Relaxed structures: Pnma LaFeO3(100) on F-43m GaAs(110)

1 cell of LaFeO3(100) on 2 of GaAs(110), with [001] along [001]; the film is strained by +2.2% and +2.1% in the plane and −1.6% along its normal. The learned potential PET-MAD placed the film on the substrate, for up to three pairs of terminations. DFT then relaxed up to 6 Å on each side of the interface, with the rest of the substrate held and the rest of the film rigid, and the same atoms of each slab alone.

The interface (24 As, 14 Fe, 24 Ga, 14 La and 42 O atoms), relaxed in r2SCAN+rVV10:
118
Lattice="0 5.6497 0 -7.9899 0 0 0 0 56" pbc="T T F"
As -4.003 1.229 6.934
As -0.008 1.229 6.934
Ga -6 2.421 7.604
Ga -2.005 2.421 7.604
Ga -3.996 0.015 9.088
Ga -0.001 0.015 9.088
As -5.995 4.246 9.188
As -2 4.246 9.188
As -3.996 1.387 11.154
As -0.001 1.387 11.154
Ga -5.992 2.811 11.185
Ga -1.998 2.811 11.185
Ga -3.995 0 13.167
Ga 0 0 13.167
As -5.992 4.237 13.167
As -1.998 4.237 13.167
As -3.995 1.412 15.164
As 0 1.412 15.164
Ga -5.992 2.825 15.164
Ga -1.998 2.825 15.164
Ga -3.995 0 17.162
Ga 0 0 17.162
As -5.992 4.237 17.162
As -1.998 4.237 17.162
As -3.995 1.412 19.159
As 0 1.412 19.159
Ga -5.992 2.825 19.159
Ga -1.998 2.825 19.159
Ga -3.995 0 21.157
Ga 0 0 21.157
As -5.992 4.237 21.157
As -1.998 4.237 21.157
As -3.995 1.412 23.154
As 0 1.412 23.154
Ga -5.992 2.825 23.154
Ga -1.998 2.825 23.154
As -1.997 4.246 25.141
As -5.992 4.227 25.157
Ga -7.981 5.647 25.151
Ga -4.003 5.647 25.151
As -7.986 1.435 27.132
As -3.997 1.435 27.132
Ga -1.996 2.844 27.142
Ga -5.991 2.869 27.202
Ga -3.943 5.587 29.046
Ga -0.05 5.587 29.046
As -1.996 4.087 29.217
As -5.991 4.188 29.26
O -3.875 0.967 30.698
O -0.121 0.967 30.698
La -5.993 2.111 31.661
La -2 2.302 31.855
Fe -3.938 5.172 31.993
Fe -0.062 5.173 31.992
O -1.999 4.839 32.206
O -5.995 5.439 32.205
O -7.794 3.367 32.721
O -4.191 3.365 32.718
O -3.786 0.732 33.477
O -0.216 0.731 33.477
Fe -3.977 2.426 34.502
Fe -0.021 2.424 34.497
O -1.995 2.765 34.469
La -5.999 5.308 34.545
O -5.995 2.091 34.624
La -2.003 5.257 34.711
O -7.732 4.016 35.68
O -4.264 4.028 35.666
O -3.693 1.21 36.092
O -0.284 1.18 36.1
La -6 2.451 37.141
O -2.031 4.858 37.199
Fe -3.995 5.247 37.273
Fe -0.001 5.249 37.273
O -5.963 5.633 37.343
La -1.991 2.396 37.404
O -4.294 3.632 38.448
O -7.707 3.662 38.441
O -3.713 0.839 38.827
O -0.303 0.808 38.82
O -1.968 2.808 39.926
La -5.986 5.218 39.869
Fe -3.996 2.422 39.998
Fe 0 2.423 39.998
O -6.025 2.033 40.067
La -2.006 5.278 40.13
O -7.686 4.036 41.178
O -4.28 4.003 41.17
O -3.693 1.21 41.545
O -0.284 1.18 41.553
La -6 2.451 42.594
O -2.031 4.858 42.652
Fe -3.995 5.247 42.725
Fe -0.001 5.249 42.726
O -5.963 5.633 42.796
La -1.991 2.396 42.857
O -4.294 3.632 43.901
O -7.707 3.662 43.894
O -3.693 0.846 44.267
O -0.292 0.852 44.257
La -5.987 5.246 45.271
Fe -4.017 2.407 45.45
O -6 2.024 45.472
Fe -7.971 2.412 45.455
O -1.992 2.771 45.47
La -1.998 5.328 45.593
O -7.685 4.038 46.475
O -4.293 4.034 46.476
O -3.745 1.183 47.098
O -0.254 1.178 47.108
O -2.008 4.983 47.982
Fe -7.883 5.104 48.042
Fe -4.095 5.1 48.043
O -5.989 0.029 48.149
La -5.992 2.496 48.074
La -2.001 2.651 48.26
O -7.887 3.538 49.087
O -4.104 3.528 49.091

The strained slab of Pnma LaFeO3(100) alone (14 Fe, 14 La and 42 O atoms), relaxed in r2SCAN+rVV10:
70
Lattice="0 5.6497 0 -7.9899 0 0 0 0 32" pbc="T T F"
O -3.89 1.351 6.905
O -0.111 1.354 6.907
La -5.994 2.22 7.741
O -2 4.834 7.796
La -2.002 2.391 7.921
Fe -3.902 5.394 7.896
Fe -0.101 5.396 7.897
O -5.997 5.504 7.989
O -7.737 3.617 8.886
O -4.25 3.616 8.879
O -3.696 0.77 9.491
O -0.31 0.77 9.493
La -5.999 5.171 10.394
O -5.996 2.019 10.531
Fe -3.988 2.437 10.526
Fe -0.011 2.435 10.521
O -1.997 2.822 10.498
La -2.005 5.238 10.724
O -7.684 3.988 11.723
O -4.314 3.999 11.71
O -3.692 1.207 12.093
O -0.284 1.176 12.101
La -6 2.447 13.142
O -2.03 4.854 13.2
Fe -3.994 5.243 13.273
Fe -0.001 5.245 13.274
O -5.962 5.629 13.344
La -1.991 2.392 13.405
O -4.294 3.629 14.449
O -7.707 3.658 14.442
O -3.712 0.835 14.828
O -0.303 0.804 14.821
O -1.968 2.804 15.927
La -5.985 5.214 15.87
Fe -3.995 2.419 15.999
Fe 0 2.419 15.998
O -6.025 2.03 16.068
La -2.005 5.275 16.131
O -7.685 4.032 17.179
O -4.28 4 17.171
O -3.692 1.207 17.546
O -0.284 1.176 17.554
La -6 2.447 18.595
O -2.03 4.854 18.653
Fe -3.994 5.243 18.726
Fe -0.001 5.245 18.727
O -5.962 5.629 18.797
La -1.991 2.392 18.858
O -4.294 3.629 19.902
O -7.707 3.658 19.895
O -3.692 0.842 20.268
O -0.292 0.848 20.258
La -5.986 5.242 21.271
O -6 2.02 21.472
Fe -7.97 2.409 21.455
Fe -4.017 2.403 21.451
O -1.991 2.767 21.471
La -1.998 5.324 21.593
O -7.684 4.034 22.476
O -4.293 4.03 22.476
O -3.744 1.179 23.099
O -0.253 1.175 23.109
O -2.007 4.979 23.983
Fe -7.883 5.1 24.043
Fe -4.095 5.096 24.044
O -5.989 0.025 24.15
La -5.992 2.492 24.075
La -2.001 2.647 24.26
O -7.886 3.534 25.088
O -4.104 3.525 25.091

The interface (24 As, 14 Fe, 24 Ga, 14 La and 42 O atoms), relaxed in r2SCAN+rVV10:
118
Lattice="0 5.6497 0 -7.9899 0 0 0 0 56" pbc="T T F"
As -4.003 1.229 6.835
As -0.008 1.229 6.835
Ga -6 2.421 7.504
Ga -2.005 2.421 7.504
Ga -3.996 0.015 8.988
Ga -0.001 0.015 8.988
As -5.995 4.246 9.088
As -2 4.246 9.088
As -3.996 1.387 11.054
As -0.001 1.387 11.054
Ga -5.992 2.811 11.086
Ga -1.998 2.811 11.086
Ga -3.995 0 13.067
Ga 0 0 13.067
As -5.992 4.237 13.067
As -1.998 4.237 13.067
As -3.995 1.412 15.065
As 0 1.412 15.065
Ga -5.992 2.825 15.065
Ga -1.998 2.825 15.065
Ga -3.995 0 17.062
Ga 0 0 17.062
As -5.992 4.237 17.062
As -1.998 4.237 17.062
As -3.995 1.412 19.06
As 0 1.412 19.06
Ga -5.992 2.825 19.06
Ga -1.998 2.825 19.06
Ga -3.995 0 21.057
Ga 0 0 21.057
As -5.992 4.237 21.057
As -1.998 4.237 21.057
As -3.995 1.412 23.055
As 0 1.412 23.055
Ga -5.992 2.825 23.055
Ga -1.998 2.825 23.055
As -5.99 4.235 25.039
As -1.995 4.229 25.044
Ga -3.989 5.643 25.056
Ga 0 5.643 25.056
Ga -5.987 2.788 27.005
Ga -1.993 2.799 27.025
As -7.987 1.396 27.056
As -3.988 1.396 27.057
Ga -7.948 5.489 28.944
Ga -4.021 5.488 28.945
As -5.986 4.025 29.058
As -1.991 4.06 29.078
O -7.86 0.539 30.739
O -4.101 0.537 30.741
La -1.982 5.136 31.842
Fe -7.909 2.055 31.898
Fe -4.048 2.054 31.899
La -5.979 4.947 31.95
O -1.985 1.854 32.118
O -5.977 2.431 32.101
O -3.779 3.803 32.829
O -0.183 3.805 32.822
O -7.75 0.869 33.439
O -4.209 0.869 33.441
La -1.988 2.062 34.47
O -5.974 4.508 34.519
Fe -7.955 4.868 34.54
Fe -4 4.871 34.536
O -1.984 5.232 34.608
La -5.983 2.044 34.676
O -3.699 3.285 35.699
O -0.274 3.272 35.682
O -7.671 0.442 36.091
O -4.262 0.473 36.099
La -1.989 4.851 37.139
O -6.009 2.445 37.198
O -1.951 1.669 37.342
Fe -7.973 2.055 37.271
Fe -3.979 2.054 37.271
La -5.97 4.907 37.402
O -3.696 3.641 38.44
O -0.283 3.67 38.447
O -7.691 0.814 38.826
O -4.281 0.845 38.819
La -1.974 2.084 39.867
O -5.947 4.494 39.924
Fe -7.974 4.88 39.997
Fe -3.979 4.88 39.996
La -5.984 2.024 40.129
O -2.014 5.269 40.066
O -3.674 3.267 41.177
O -0.269 3.299 41.168
O -7.671 0.442 41.544
O -4.262 0.473 41.552
La -1.989 4.851 42.592
Fe -7.973 2.055 42.724
Fe -3.979 2.054 42.724
O -6.009 2.445 42.651
O -1.951 1.669 42.794
La -5.97 4.907 42.855
O -3.696 3.641 43.892
O -0.283 3.67 43.9
O -7.637 0.772 44.143
O -4.342 0.819 44.293
La -1.858 2.12 45.377
Fe -3.974 4.843 45.366
Fe -0.041 4.939 45.409
O -5.938 4.546 45.508
O -2.104 5.358 45.472
La -5.999 2.01 45.608
O -3.722 3.266 46.514
O -7.777 0.756 46.621
O -0.373 3.623 46.715
O -4.283 0.587 47.4
Fe -3.792 2.223 48.142
La -2.049 4.833 48.073
O -1.899 1.813 48.178
La -6.073 4.682 48.21
Fe -0.034 1.566 48.297
O -6.381 2.397 48.271
O -3.928 3.743 49.139
O -0.022 5.563 49.193

The strained slab of Pnma LaFeO3(100) alone (14 Fe, 14 La and 42 O atoms), relaxed in r2SCAN+rVV10:
70
Lattice="0 5.6497 0 -7.9899 0 0 0 0 32" pbc="T T F"
O -7.868 0.295 6.855
O -4.089 0.288 6.856
O -5.974 2.462 7.742
La -1.982 5.073 7.69
Fe -7.878 1.901 7.844
Fe -4.078 1.897 7.844
O -1.988 1.789 7.938
La -5.979 4.902 7.871
O -3.724 3.678 8.838
O -0.237 3.677 8.826
O -7.671 0.874 9.44
O -4.29 0.874 9.442
La -1.987 2.125 10.341
O -5.975 4.473 10.449
Fe -7.966 4.86 10.476
Fe -3.989 4.861 10.47
O -1.983 5.279 10.48
La -5.983 2.057 10.674
O -3.671 3.309 11.673
O -0.302 3.297 11.656
O -7.669 0.44 12.043
O -4.261 0.47 12.051
O -6.007 2.442 13.15
La -1.987 4.849 13.091
Fe -7.972 2.053 13.223
Fe -3.978 2.051 13.223
O -1.95 1.667 13.293
La -5.968 4.904 13.354
O -3.694 3.638 14.392
O -0.281 3.667 14.399
O -7.689 0.811 14.777
O -4.28 0.843 14.771
La -1.972 2.082 15.819
O -5.945 4.492 15.876
Fe -7.973 4.877 15.949
Fe -3.977 4.877 15.948
O -2.012 5.266 16.017
La -5.983 2.021 16.081
O -3.673 3.264 17.128
O -0.267 3.296 17.12
O -7.669 0.44 17.495
O -4.261 0.47 17.504
La -1.987 4.849 18.544
O -6.007 2.442 18.602
O -1.95 1.667 18.746
Fe -7.972 2.053 18.676
Fe -3.978 2.051 18.676
La -5.968 4.904 18.807
O -3.694 3.638 19.844
O -0.281 3.667 19.852
O -7.636 0.769 20.095
O -4.34 0.816 20.245
La -1.857 2.118 21.328
Fe -3.973 4.84 21.318
Fe -0.04 4.937 21.361
O -2.103 5.356 21.424
O -5.937 4.543 21.46
La -5.997 2.007 21.56
O -3.72 3.263 22.466
O -7.776 0.753 22.573
O -0.371 3.62 22.666
O -4.282 0.584 23.352
La -2.047 4.83 24.025
O -1.897 1.811 24.13
Fe -3.79 2.22 24.094
Fe -0.033 1.564 24.249
O -6.38 2.394 24.223
La -6.072 4.68 24.162
O -3.926 3.74 25.091
O -0.02 5.561 25.145
